Relaxed structures from a DFT study of Zr on Si's site paired with one Si vacancy in ZrSi2 (Cmcm)

They can include metastable forms and reference structures, such as a clean host or a free molecule. Learned potentials proposed many of the starting structures, and made any amorphous part.

A periodic cell (Si62Zr33), relaxed in r2SCAN:
95
Lattice="-7.3756 0 7.3328 -7.3756 0 -7.3328 0 -14.8658 -7.3328" pbc="T T T"
Zr -7.343 -13.284 -13.775
Si -9.174 -14.067 -11.937
Si -5.515 -14.103 -11.935
Si -7.376 -11.147 -11.921
Zr -11.053 -13.289 -10.096
Zr -7.358 -13.284 -10.088
Zr -3.678 -13.291 -10.094
Si -9.22 -11.153 -10.081
Si -5.533 -11.153 -10.08
Si -7.421 -8.232 -10.065
Si -12.882 -14.171 -8.304
Si -9.215 -14.116 -8.266
Si -5.523 -14.098 -8.259
Si -1.814 -14.072 -8.287
Si -11.072 -11.154 -8.251
Si -3.684 -11.145 -8.254
Si -7.385 -11.148 -8.248
Zr -9.252 -9.015 -8.227
Zr -5.552 -9.015 -8.23
Si -7.464 -6.707 -8.183
Zr -11.059 -13.306 -6.432
Zr -7.375 -13.294 -6.426
Zr -3.668 -13.285 -6.439
Si -9.23 -11.156 -6.41
Si -5.536 -11.155 -6.415
Si -1.835 -11.152 -6.421
Si -12.899 -11.146 -6.418
Si -7.406 -8.228 -6.383
Si -3.697 -8.202 -6.411
Si -11.089 -8.13 -6.365
Zr -5.56 -5.887 -6.391
Zr -9.25 -5.846 -6.383
Si -7.393 -3.723 -6.436
Si -9.204 -14.125 -4.598
Si -5.52 -14.111 -4.598
Si -11.064 -11.152 -4.587
Si -7.379 -11.145 -4.585
Si -3.687 -11.147 -4.589
Zr -12.918 -9.011 -4.573
Zr -9.238 -9.006 -4.565
Zr -5.542 -9.009 -4.576
Zr -1.861 -9.016 -4.582
Si -7.406 -6.655 -4.567
Si -3.704 -6.675 -4.572
Si -5.527 -3.713 -4.586
Zr -7.345 -1.552 -4.612
Si -11.152 -6.55 -4.501
Si -9.222 -3.642 -4.536
Zr -11.984 -3.718 -3.67
Zr -7.358 -13.294 -2.772
Si -9.216 -11.155 -2.751
Si -7.401 -3.709 -2.767
Si -3.693 -3.721 -2.751
Si -9.21 -0.78 -2.771
Si -5.516 -0.759 -2.765
Si -5.532 -11.148 -2.75
Si -11.075 -8.19 -2.738
Si -7.391 -8.175 -2.738
Si -3.705 -8.197 -2.735
Zr -5.543 -5.853 -2.741
Zr -1.875 -5.882 -2.725
Zr -9.221 -5.845 -2.74
Zr -13.026 -6.073 -2.622
Si -7.365 -11.144 -0.927
Zr -9.22 -9.006 -0.91
Zr -5.537 -8.994 -0.905
Si -3.714 -6.651 -0.896
Si -11.066 -6.645 -0.898
Si -7.386 -6.649 -0.904
Si -12.859 -3.785 -0.924
Si -9.191 -3.714 -0.897
Si -5.514 -3.695 -0.897
Si -1.828 -3.711 -0.9
Zr -11.047 -1.589 -0.92
Zr -7.362 -1.56 -0.938
Zr -3.66 -1.547 -0.946
Si -1.756 -0.727 0.846
Si -7.38 -8.184 0.93
Zr -9.233 -5.874 0.934
Zr -5.549 -5.845 0.916
Si -11.081 -3.739 0.892
Si -7.404 -3.72 0.893
Si -3.736 -3.649 0.919
Si -12.881 -0.783 0.892
Si -9.209 -0.785 0.9
Si -5.53 -0.789 0.894
Zr -3.569 -1.361 2.617
Zr -11.052 -1.581 2.737
Zr -7.374 -1.589 2.737
Si -7.386 -6.654 2.767
Si -9.194 -3.725 2.763
Si -7.372 -3.792 4.533
Si -5.444 -0.886 4.497
Si -9.189 -0.779 4.563
Zr -7.346 -1.588 6.38

A periodic cell (Si62Zr33), relaxed in r2SCAN:
95
Lattice="-7.3756 0 7.3328 -7.3756 0 -7.3328 0 -14.8658 -7.3328" pbc="T T T"
Zr -7.372 -13.278 -13.753
Si -9.216 -14.084 -11.917
Si -5.531 -14.086 -11.916
Si -7.375 -11.128 -11.917
Zr -11.063 -13.294 -10.084
Zr -7.375 -13.276 -10.082
Zr -3.687 -13.283 -10.085
Si -9.229 -11.137 -10.093
Si -5.524 -11.132 -10.074
Si -7.356 -8.258 -10.071
Si -5.532 -14.081 -8.251
Si -1.842 -14.081 -8.251
Si -11.063 -11.137 -8.262
Si -7.367 -11.121 -8.251
Zr -9.244 -8.995 -8.28
Si -7.339 -6.709 -8.251
Si -12.903 -14.093 -8.25
Si -9.223 -14.093 -8.25
Si -3.687 -11.121 -8.242
Zr -5.496 -8.967 -8.228
Zr -11.063 -13.283 -6.416
Zr -7.378 -13.278 -6.42
Zr -3.687 -13.291 -6.42
Si -12.907 -11.141 -6.426
Si -9.219 -11.141 -6.426
Si -5.517 -11.135 -6.42
Si -1.857 -11.135 -6.42
Si -7.39 -8.255 -6.429
Si -11.063 -8.216 -6.433
Si -3.687 -7.867 -6.37
Zr -9.205 -5.867 -6.44
Si -7.38 -3.713 -6.415
Zr -5.656 -5.874 -6.285
Si -9.219 -14.086 -4.584
Si -5.535 -14.084 -4.584
Si -11.063 -11.136 -4.579
Si -7.375 -11.128 -4.585
Si -3.687 -11.134 -4.589
Zr -12.884 -8.996 -4.579
Zr -9.242 -8.996 -4.579
Zr -5.529 -9.01 -4.597
Zr -1.846 -9.01 -4.596
Si -7.339 -6.764 -4.576
Si -11.063 -6.703 -4.629
Si -9.216 -3.7 -4.606
Si -5.52 -3.728 -4.556
Zr -7.374 -1.557 -4.582
Si -3.687 -7.935 -2.924
Zr -13.023 -5.875 -2.897
Zr -9.103 -5.876 -2.897
Si -5.522 -11.137 -2.76
Si -11.063 -3.746 -2.828
Si -9.223 -0.759 -2.75
Zr -7.376 -13.276 -2.749
Si -9.226 -11.131 -2.741
Si -7.394 -8.258 -2.738
Si -11.063 -7.962 -2.659
Zr -5.564 -5.871 -2.708
Zr -1.811 -5.87 -2.708
Si -7.367 -3.713 -2.748
Si -3.688 -3.749 -2.742
Si -5.532 -0.756 -2.748
Si -7.383 -11.121 -0.918
Zr -9.254 -8.967 -0.895
Zr -5.506 -8.995 -0.947
Si -7.411 -6.709 -0.918
Si -3.687 -6.713 -0.934
Zr -11.064 -5.843 -0.892
Si -12.974 -3.745 -0.907
Si -9.152 -3.745 -0.908
Si -5.524 -3.708 -0.922
Si -1.85 -3.708 -0.922
Zr -11.063 -1.629 -0.918
Zr -7.38 -1.57 -0.916
Zr -3.687 -1.559 -0.916
Si -7.36 -8.255 0.904
Zr -5.545 -5.867 0.893
Si -7.37 -3.713 0.918
Si -3.687 -3.72 0.901
Si -12.9 -0.762 0.916
Si -9.226 -0.762 0.916
Si -5.534 -0.754 0.914
Si -1.841 -0.754 0.914
Zr -9.095 -5.874 1.047
Si -11.063 -3.761 1.008
Si -5.534 -3.7 2.727
Zr -3.687 -1.569 2.746
Si -7.411 -6.764 2.756
Si -9.231 -3.728 2.776
Zr -11.063 -1.572 2.753
Zr -7.376 -1.556 2.75
Si -7.384 -3.712 4.584
Si -9.219 -0.755 4.585
Si -5.527 -0.759 4.583
Zr -7.37 -1.569 6.417

A periodic cell (Si62Zr33), relaxed in r2SCAN:
95
Lattice="-7.3756 0 7.3328 -7.3756 0 -7.3328 0 -14.8658 -7.3328" pbc="T T T"
Zr -7.377 -13.277 -13.759
Si -9.232 -14.093 -11.932
Si -5.549 -14.108 -11.931
Si -7.373 -11.128 -11.918
Zr -11.075 -13.272 -10.097
Zr -7.395 -13.277 -10.105
Zr -3.699 -13.274 -10.094
Si -9.221 -11.131 -10.083
Si -5.536 -11.138 -10.084
Si -7.361 -8.158 -10.071
Si -9.246 -14.153 -8.305
Si -12.913 -14.099 -8.267
Si -5.563 -14.055 -8.287
Si -1.854 -14.081 -8.259
Si -11.056 -11.137 -8.252
Si -7.387 -11.127 -8.26
Si -3.693 -11.128 -8.255
Zr -9.216 -8.977 -8.238
Zr -5.532 -8.989 -8.244
Si -7.366 -6.632 -8.237
Zr -11.069 -13.289 -6.432
Zr -7.409 -13.267 -6.442
Zr -3.709 -13.268 -6.439
Si -12.898 -11.139 -6.41
Si -9.229 -11.129 -6.419
Si -5.542 -11.135 -6.422
Si -1.841 -11.138 -6.415
Si -7.372 -8.166 -6.403
Si -3.68 -8.185 -6.411
Si -11.039 -8.112 -6.366
Zr -5.52 -5.857 -6.398
Zr -9.203 -5.828 -6.418
Si -7.348 -3.703 -6.44
Si -9.237 -14.086 -4.602
Si -5.578 -14.051 -4.604
Si -11.064 -11.135 -4.587
Si -7.377 -11.13 -4.589
Si -3.69 -11.13 -4.59
Zr -12.89 -8.989 -4.565
Zr -9.21 -8.994 -4.574
Zr -5.516 -8.999 -4.582
Zr -1.835 -8.992 -4.576
Si -3.673 -6.658 -4.572
Si -7.367 -6.637 -4.566
Si -5.558 -3.707 -4.571
Zr -7.378 -1.572 -4.597
Si -10.976 -6.532 -4.501
Zr -10.142 -3.7 -3.669
Zr -7.394 -13.267 -2.755
Si -7.38 -3.775 -2.801
Si -3.684 -3.704 -2.751
Si -9.308 -0.868 -2.836
Si -5.563 -0.762 -2.77
Si -9.22 -11.136 -2.748
Si -5.533 -11.136 -2.749
Si -11.053 -8.172 -2.738
Si -7.332 -8.216 -2.733
Si -3.672 -8.18 -2.735
Zr -5.502 -5.865 -2.725
Zr -12.906 -5.828 -2.741
Zr -1.834 -5.836 -2.741
Zr -9.102 -6.056 -2.621
Zr -7.407 -1.571 -0.954
Si -7.368 -11.131 -0.915
Zr -9.201 -8.998 -0.898
Zr -5.5 -8.998 -0.895
Si -7.288 -6.69 -0.85
Si -11.062 -6.628 -0.898
Si -3.662 -6.634 -0.896
Si -9.269 -3.768 -0.923
Si -12.937 -3.697 -0.897
Si -5.549 -3.694 -0.901
Si -1.862 -3.678 -0.897
Zr -11.081 -1.573 -0.92
Zr -3.717 -1.53 -0.946
Si -5.621 -0.71 0.846
Si -7.347 -8.211 0.95
Zr -9.193 -5.87 0.942
Zr -5.502 -5.829 0.949
Si -11.047 -3.722 0.892
Si -7.36 -3.706 0.897
Si -3.641 -3.632 0.919
Si -12.919 -0.768 0.9
Si -9.247 -0.766 0.892
Si -1.847 -0.772 0.894
Zr -3.808 -1.344 2.617
Si -9.226 -3.696 2.747
Zr -11.076 -1.564 2.737
Zr -7.407 -1.535 2.721
Si -7.346 -6.638 2.766
Si -5.53 -3.625 2.796
Si -7.352 -3.692 4.566
Si -5.543 -0.764 4.562
Si -9.236 -0.742 4.567
Zr -7.39 -1.543 6.394

A periodic cell (Si62Zr33), relaxed in r2SCAN:
95
Lattice="-7.3756 0 7.3328 -7.3756 0 -7.3328 0 -14.8658 -7.3328" pbc="T T T"
Zr -7.375 -13.288 -13.75
Si -9.224 -14.084 -11.915
Si -5.535 -14.114 -11.927
Si -7.375 -11.135 -11.914
Zr -11.071 -13.295 -10.083
Zr -7.379 -13.287 -10.085
Zr -3.692 -13.287 -10.085
Si -9.217 -11.149 -10.085
Si -5.527 -11.136 -10.079
Si -7.365 -8.169 -10.07
Si -12.908 -14.136 -8.25
Si -9.235 -14.115 -8.25
Si -5.533 -14.083 -8.25
Si -1.841 -14.097 -8.25
Si -11.058 -11.148 -8.25
Si -7.366 -11.136 -8.25
Si -3.695 -11.126 -8.25
Zr -9.212 -9.017 -8.25
Zr -5.526 -8.978 -8.25
Si -7.228 -6.563 -8.25
Si -3.702 -7.921 -6.535
Zr -11.071 -13.295 -6.418
Zr -7.379 -13.287 -6.416
Zr -3.691 -13.287 -6.416
Si -12.909 -11.15 -6.412
Si -9.217 -11.149 -6.415
Si -5.527 -11.136 -6.422
Si -1.854 -11.139 -6.42
Si -11.057 -8.218 -6.439
Si -7.365 -8.169 -6.43
Zr -9.197 -5.868 -6.443
Si -7.394 -3.694 -6.413
Zr -5.637 -5.87 -6.171
Si -9.224 -14.084 -4.586
Si -5.535 -14.114 -4.574
Si -11.066 -11.14 -4.575
Si -7.375 -11.135 -4.587
Si -3.69 -11.14 -4.593
Zr -12.89 -8.999 -4.575
Zr -9.24 -9.003 -4.579
Zr -5.514 -8.999 -4.593
Zr -1.864 -9.003 -4.588
Si -11.044 -6.702 -4.641
Si -7.397 -6.723 -4.55
Si -9.201 -3.701 -4.613
Zr -7.384 -1.54 -4.564
Si -3.669 -6.702 -4.527
Si -5.538 -3.677 -4.536
Zr -13.013 -5.87 -2.997
Si -11.102 -3.72 -2.857
Zr -7.375 -13.288 -2.751
Si -5.534 -11.15 -2.756
Zr -9.126 -5.874 -2.848
Si -9.233 -0.769 -2.752
Si -9.229 -11.139 -2.748
Si -7.383 -8.254 -2.749
Si -3.681 -8.218 -2.729
Zr -5.535 -5.866 -2.723
Zr -1.822 -5.868 -2.725
Si -7.378 -3.711 -2.743
Si -3.69 -3.721 -2.727
Si -5.535 -0.756 -2.741
Si -11.077 -7.921 -2.633
Si -7.387 -11.138 -0.918
Zr -9.239 -8.982 -0.918
Zr -5.533 -9.023 -0.918
Si -7.391 -6.725 -0.918
Si -3.67 -6.68 -0.918
Zr -11.175 -5.649 -0.918
Si -9.151 -3.732 -0.918
Si -5.517 -3.697 -0.918
Si -1.812 -3.7 -0.918
Zr -11.024 -1.638 -0.918
Zr -7.388 -1.574 -0.918
Zr -3.682 -1.564 -0.918
Si -7.383 -8.254 0.914
Zr -5.535 -5.866 0.888
Si -7.378 -3.711 0.907
Si -3.69 -3.721 0.892
Si -12.908 -0.837 0.9
Si -9.233 -0.769 0.917
Si -5.535 -0.756 0.906
Si -1.846 -0.754 0.919
Zr -9.126 -5.874 1.013
Si -11.101 -3.72 1.021
Si -7.397 -6.723 2.715
Si -5.538 -3.678 2.701
Zr -3.691 -1.563 2.73
Zr -7.384 -1.54 2.729
Si -9.201 -3.701 2.777
Zr -11.067 -1.563 2.767
Si -7.394 -3.694 4.577
Si -9.222 -0.754 4.579
Si -5.532 -0.837 4.598
Zr -7.429 -1.55 6.415

A periodic cell (Si62Zr33), relaxed in r2SCAN:
95
Lattice="-7.3756 0 7.3328 -7.3756 0 -7.3328 0 -14.8658 -7.3328" pbc="T T T"
Zr -7.373 -13.287 -13.752
Si -9.225 -14.127 -11.901
Si -5.532 -14.084 -11.922
Si -7.378 -11.136 -11.918
Zr -11.063 -13.293 -10.086
Zr -7.375 -13.28 -10.085
Zr -3.687 -13.283 -10.083
Si -9.221 -11.149 -10.091
Si -5.525 -11.137 -10.084
Si -7.386 -8.23 -10.092
Si -12.895 -14.136 -8.27
Si -9.231 -14.136 -8.27
Si -5.531 -14.075 -8.25
Si -11.063 -11.151 -8.255
Si -7.371 -11.139 -8.253
Si -3.687 -11.125 -8.251
Zr -5.524 -8.977 -8.26
Si -1.843 -14.075 -8.25
Zr -9.226 -9.018 -8.245
Si -7.36 -6.717 -8.246
Si -3.687 -7.909 -6.564
Zr -11.063 -13.292 -6.421
Zr -7.377 -13.287 -6.42
Zr -3.687 -13.29 -6.418
Si -12.906 -11.148 -6.415
Si -9.22 -11.148 -6.415
Si -5.524 -11.14 -6.426
Si -1.85 -11.14 -6.426
Si -11.063 -8.171 -6.416
Si -7.372 -8.247 -6.416
Zr -9.211 -5.871 -6.434
Si -7.396 -3.704 -6.403
Zr -5.632 -5.87 -6.286
Si -9.218 -14.084 -4.59
Si -5.525 -14.127 -4.568
Si -11.063 -11.136 -4.576
Si -7.372 -11.136 -4.585
Si -3.687 -11.144 -4.593
Zr -12.88 -8.988 -4.572
Zr -9.245 -8.988 -4.572
Zr -5.505 -9 -4.607
Zr -1.869 -9 -4.606
Si -7.354 -6.728 -4.594
Si -11.062 -6.602 -4.581
Si -9.199 -3.693 -4.607
Si -5.528 -3.693 -4.57
Zr -7.361 -1.54 -4.587
Si -3.687 -6.705 -4.543
Zr -13.094 -5.875 -2.885
Zr -9.031 -5.875 -2.885
Zr -7.375 -13.28 -2.752
Si -9.225 -11.137 -2.752
Si -5.529 -11.149 -2.759
Si -7.364 -8.231 -2.759
Si -7.352 -3.698 -2.761
Si -9.267 -0.856 -2.751
Si -3.687 -8.211 -2.735
Zr -5.531 -5.859 -2.734
Zr -1.842 -5.859 -2.734
Si -3.687 -3.715 -2.731
Si -5.529 -0.745 -2.75
Si -11.063 -7.895 -2.632
Zr -11.062 -5.627 -0.969
Si -13.011 -3.72 -0.96
Si -9.114 -3.72 -0.96
Si -7.378 -11.139 -0.92
Zr -9.225 -8.977 -0.927
Zr -5.524 -9.018 -0.913
Si -7.389 -6.717 -0.913
Si -3.687 -6.674 -0.918
Si -5.512 -3.701 -0.918
Si -1.862 -3.701 -0.918
Zr -11.063 -1.643 -0.87
Zr -7.367 -1.563 -0.923
Zr -3.687 -1.558 -0.912
Si -7.377 -8.247 0.917
Zr -5.538 -5.871 0.899
Si -7.353 -3.703 0.93
Si -3.687 -3.725 0.925
Si -12.905 -0.769 0.915
Si -9.221 -0.769 0.915
Si -5.536 -0.758 0.907
Si -1.838 -0.758 0.907
Zr -9.118 -5.87 1.047
Si -11.063 -3.73 1.029
Si -7.396 -6.728 2.739
Si -5.551 -3.693 2.726
Zr -11.063 -1.563 2.748
Zr -3.687 -1.567 2.692
Zr -7.389 -1.54 2.746
Si -9.222 -3.693 2.763
Si -7.398 -3.698 4.572
Si -5.483 -0.856 4.581
Si -9.221 -0.745 4.583
Zr -7.383 -1.563 6.41

A periodic cell (Si62Zr33), relaxed in r2SCAN:
95
Lattice="-7.3756 0 7.3328 -7.3756 0 -7.3328 0 -14.8658 -7.3328" pbc="T T T"
Zr -7.36 -13.291 -13.751
Si -9.2 -14.104 -11.907
Si -5.512 -14.089 -11.927
Si -7.382 -11.147 -11.912
Zr -11.062 -13.298 -10.091
Zr -7.365 -13.282 -10.087
Zr -3.689 -13.278 -10.075
Si -9.224 -11.147 -10.072
Si -5.536 -11.147 -10.062
Si -7.413 -8.221 -10.07
Si -12.903 -14.12 -8.285
Si -9.222 -14.13 -8.291
Si -5.537 -14.072 -8.253
Si -1.84 -14.078 -8.249
Si -11.059 -11.148 -8.248
Si -7.386 -11.14 -8.234
Si -3.693 -11.141 -8.239
Zr -9.217 -8.998 -8.198
Zr -5.571 -9.001 -8.2
Si -7.431 -6.746 -8.19
Si -3.673 -8.155 -6.459
Zr -5.504 -5.885 -6.466
Si -7.286 -3.733 -6.499
Zr -11.063 -13.296 -6.435
Zr -7.393 -13.295 -6.422
Zr -3.689 -13.306 -6.41
Si -12.9 -11.15 -6.41
Si -1.841 -11.155 -6.416
Si -9.216 -11.144 -6.404
Si -5.548 -11.145 -6.407
Si -11.078 -8.182 -6.395
Zr -9.256 -5.856 -6.4
Si -7.394 -7.94 -6.192
Si -8.84 -3.704 -4.683
Si -9.24 -14.087 -4.593
Si -5.555 -14.087 -4.582
Si -11.064 -11.145 -4.576
Si -7.37 -11.139 -4.58
Si -3.692 -11.15 -4.581
Zr -12.905 -9.005 -4.554
Zr -9.25 -9.021 -4.557
Zr -5.489 -9.017 -4.584
Zr -1.869 -9.016 -4.584
Si -3.735 -6.69 -4.585
Si -5.499 -3.756 -4.609
Zr -7.294 -1.536 -4.608
Si -11.023 -6.716 -4.49
Zr -11.004 -4.128 -3.416
Si -7.322 -8.051 -2.857
Zr -7.387 -13.29 -2.752
Si -9.241 -0.866 -2.791
Si -9.21 -11.151 -2.738
Si -5.534 -11.148 -2.749
Si -11.082 -8.259 -2.68
Si -3.673 -8.193 -2.717
Zr -13.089 -5.965 -2.72
Zr -9.013 -5.982 -2.744
Zr -5.495 -5.868 -2.707
Zr -1.873 -5.861 -2.732
Si -7.298 -3.739 -2.733
Si -3.69 -3.717 -2.735
Si -5.513 -0.747 -2.748
Si -11.039 -6.519 -1
Si -9.256 -3.752 -1.034
Si -12.842 -3.74 -1.036
Si -7.368 -11.147 -0.918
Zr -9.189 -9.008 -0.917
Zr -5.528 -9.012 -0.914
Si -7.313 -6.755 -0.876
Si -3.692 -6.635 -0.886
Si -5.506 -3.713 -0.894
Si -1.86 -3.706 -0.892
Zr -11.06 -1.596 -0.942
Zr -7.372 -1.562 -0.939
Zr -3.688 -1.557 -0.902
Si -7.366 -8.253 0.941
Zr -9.221 -5.885 0.899
Si -11.06 -3.74 0.886
Si -7.44 -3.714 0.852
Si -3.682 -3.698 0.945
Si -12.882 -0.758 0.889
Si -9.242 -0.756 0.89
Si -1.805 -0.759 0.899
Si -5.574 -0.749 0.894
Zr -5.52 -5.851 0.969
Si -7.431 -6.721 2.738
Si -9.251 -3.722 2.729
Si -5.809 -3.629 2.672
Zr -11.06 -1.574 2.737
Zr -7.448 -1.532 2.723
Zr -3.707 -1.454 2.651
Si -5.514 -0.835 4.546
Si -7.434 -3.715 4.596
Si -9.239 -0.746 4.584
Zr -7.377 -1.56 6.39

A periodic cell (Si62Zr33), relaxed in r2SCAN:
95
Lattice="-7.3756 0 7.3328 -7.3756 0 -7.3328 0 -14.8658 -7.3328" pbc="T T T"
Zr -7.361 -13.293 -13.753
Si -9.182 -14.097 -11.89
Si -5.51 -14.079 -11.935
Si -7.38 -11.158 -11.906
Zr -11.087 -13.316 -10.118
Zr -7.342 -13.305 -10.059
Zr -3.707 -13.297 -10.053
Si -9.222 -11.17 -10.081
Si -5.535 -11.165 -10.066
Si -7.406 -8.216 -10.066
Si -12.906 -14.119 -8.283
Si -9.239 -14.132 -8.316
Si -1.827 -14.06 -8.267
Si -11.064 -11.163 -8.26
Si -7.375 -11.163 -8.243
Si -3.697 -11.164 -8.235
Zr -9.239 -9.02 -8.232
Zr -5.545 -9.017 -8.23
Si -7.439 -6.705 -8.203
Si -5.529 -14.345 -8.076
Si -7.299 -3.705 -6.491
Zr -11.059 -13.3 -6.438
Zr -7.417 -13.291 -6.426
Zr -3.658 -13.302 -6.406
Si -12.901 -11.159 -6.41
Si -9.223 -11.16 -6.412
Si -5.536 -11.173 -6.413
Si -1.838 -11.166 -6.411
Si -11.065 -8.164 -6.38
Si -7.388 -8.245 -6.401
Si -3.686 -8.178 -6.432
Zr -5.528 -5.874 -6.433
Zr -9.232 -5.832 -6.368
Si -5.575 -14.282 -4.71
Si -8.927 -3.605 -4.703
Si -9.253 -14.073 -4.578
Si -11.064 -11.157 -4.572
Si -7.366 -11.159 -4.587
Si -3.695 -11.164 -4.583
Zr -12.903 -9.014 -4.563
Zr -9.226 -9.013 -4.56
Zr -5.516 -9.015 -4.583
Zr -1.859 -9.022 -4.582
Si -7.33 -6.699 -4.596
Si -3.685 -6.667 -4.586
Si -5.49 -3.711 -4.606
Zr -7.295 -1.519 -4.609
Si -11.065 -6.671 -4.483
Zr -11.065 -4.06 -3.389
Zr -7.368 -13.297 -2.777
Si -5.528 -11.162 -2.756
Si -9.254 -0.902 -2.803
Si -9.218 -11.167 -2.742
Si -11.064 -8.25 -2.708
Si -7.347 -8.214 -2.734
Si -3.687 -8.181 -2.737
Zr -13.071 -5.966 -2.713
Zr -9.057 -5.96 -2.713
Zr -5.511 -5.851 -2.741
Zr -1.864 -5.849 -2.737
Si -7.325 -3.696 -2.734
Si -3.69 -3.696 -2.733
Si -5.514 -0.701 -2.741
Si -11.063 -6.592 -0.962
Si -12.853 -3.729 -1.026
Si -9.265 -3.721 -1.024
Zr -7.39 -1.544 -0.968
Si -7.367 -11.155 -0.919
Zr -9.207 -9.026 -0.899
Zr -5.514 -9.017 -0.898
Si -7.314 -6.701 -0.871
Si -3.69 -6.646 -0.889
Si -5.52 -3.67 -0.899
Si -1.857 -3.692 -0.907
Zr -11.068 -1.579 -0.938
Zr -3.667 -1.545 -0.93
Si -7.434 -3.667 0.843
Si -7.367 -8.24 0.931
Zr -9.222 -5.868 0.898
Si -11.068 -3.723 0.893
Si -3.717 -3.648 0.93
Si -12.883 -0.734 0.891
Si -9.201 -0.725 0.888
Si -1.834 -0.727 0.891
Zr -5.521 -5.833 0.966
Si -5.81 -3.568 2.61
Zr -3.699 -1.436 2.639
Si -7.424 -6.698 2.739
Si -9.25 -3.703 2.73
Zr -11.061 -1.559 2.741
Zr -7.475 -1.515 2.747
Si -5.513 -0.802 4.531
Si -7.423 -3.694 4.583
Si -9.238 -0.753 4.586
Zr -7.379 -1.551 6.387

A periodic cell (Si62Zr33), relaxed in r2SCAN:
95
Lattice="-7.3756 0 7.3328 -7.3756 0 -7.3328 0 -14.8658 -7.3328" pbc="T T T"
Zr -7.39 -13.284 -13.751
Si -9.22 -14.123 -11.887
Si -5.534 -14.069 -11.925
Si -7.388 -11.141 -11.927
Zr -11.061 -13.291 -10.08
Zr -7.362 -13.276 -10.089
Zr -3.688 -13.27 -10.096
Si -9.223 -11.143 -10.086
Si -5.537 -11.142 -10.091
Si -7.411 -8.215 -10.115
Si -12.927 -14.091 -8.264
Si -9.196 -14.092 -8.265
Si -5.51 -14.08 -8.251
Si -11.059 -11.141 -8.26
Si -3.692 -11.132 -8.264
Si -1.861 -14.082 -8.25
Si -7.379 -11.135 -8.248
Zr -9.214 -8.998 -8.231
Zr -5.558 -8.986 -8.249
Si -7.426 -6.737 -8.239
Si -3.674 -8.168 -6.481
Zr -9.253 -5.876 -6.451
Zr -5.492 -5.838 -6.532
Zr -11.062 -13.301 -6.434
Zr -7.357 -13.291 -6.419
Zr -3.685 -13.288 -6.408
Si -12.91 -11.15 -6.433
Si -9.206 -11.144 -6.426
Si -5.535 -11.136 -6.428
Si -1.85 -11.146 -6.435
Si -11.077 -8.176 -6.429
Si -7.434 -3.739 -6.359
Si -7.369 -7.923 -6.235
Si -9.215 -14.069 -4.593
Si -5.523 -14.117 -4.556
Si -11.064 -11.143 -4.604
Si -7.364 -11.133 -4.595
Si -3.691 -11.146 -4.591
Zr -12.921 -9.011 -4.611
Zr -9.236 -9.023 -4.616
Zr -5.491 -9.009 -4.612
Zr -1.868 -9.008 -4.611
Si -3.742 -6.667 -4.626
Si -5.535 -3.741 -4.622
Zr -7.37 -1.562 -4.574
Si -11.029 -6.619 -4.547
Si -9.242 -3.764 -4.509
Si -7.323 -8.047 -2.903
Zr -7.384 -13.285 -2.756
Si -9.207 -11.146 -2.769
Si -5.532 -11.142 -2.763
Si -11.077 -8.285 -2.794
Si -3.674 -8.185 -2.756
Zr -13.097 -5.972 -2.795
Zr -9.013 -5.993 -2.827
Zr -1.872 -5.854 -2.776
Si -7.315 -3.731 -2.798
Si -3.695 -3.713 -2.778
Si -5.511 -0.741 -2.766
Zr -5.498 -5.86 -2.743
Si -9.235 -0.85 -2.723
Zr -11.022 -4.167 -2.111
Si -11.036 -6.687 -1.051
Zr -9.201 -8.996 -0.968
Si -7.369 -11.142 -0.937
Zr -5.528 -9.007 -0.945
Si -7.325 -6.746 -0.925
Si -3.693 -6.638 -0.929
Si -5.489 -3.721 -0.914
Si -1.878 -3.717 -0.909
Zr -3.685 -1.563 -0.92
Zr -7.293 -1.52 -0.903
Si -13.177 -3.615 -0.841
Si -8.908 -3.618 -0.834
Zr -11.065 -1.446 -0.832
Zr -9.231 -5.842 0.844
Si -7.389 -8.246 0.895
Zr -5.53 -5.879 0.921
Si -11.065 -3.691 0.873
Si -3.687 -3.731 0.927
Si -12.946 -0.752 0.924
Si -9.178 -0.751 0.923
Si -1.863 -0.754 0.93
Si -5.501 -0.748 0.932
Si -7.296 -3.707 0.973
Si -7.445 -6.716 2.687
Si -9.234 -3.701 2.712
Zr -11.062 -1.556 2.72
Zr -7.373 -1.559 2.761
Zr -3.683 -1.591 2.759
Si -5.474 -3.738 2.852
Si -7.433 -3.711 4.554
Si -5.508 -0.841 4.607
Si -9.238 -0.739 4.566
Zr -7.447 -1.52 6.421
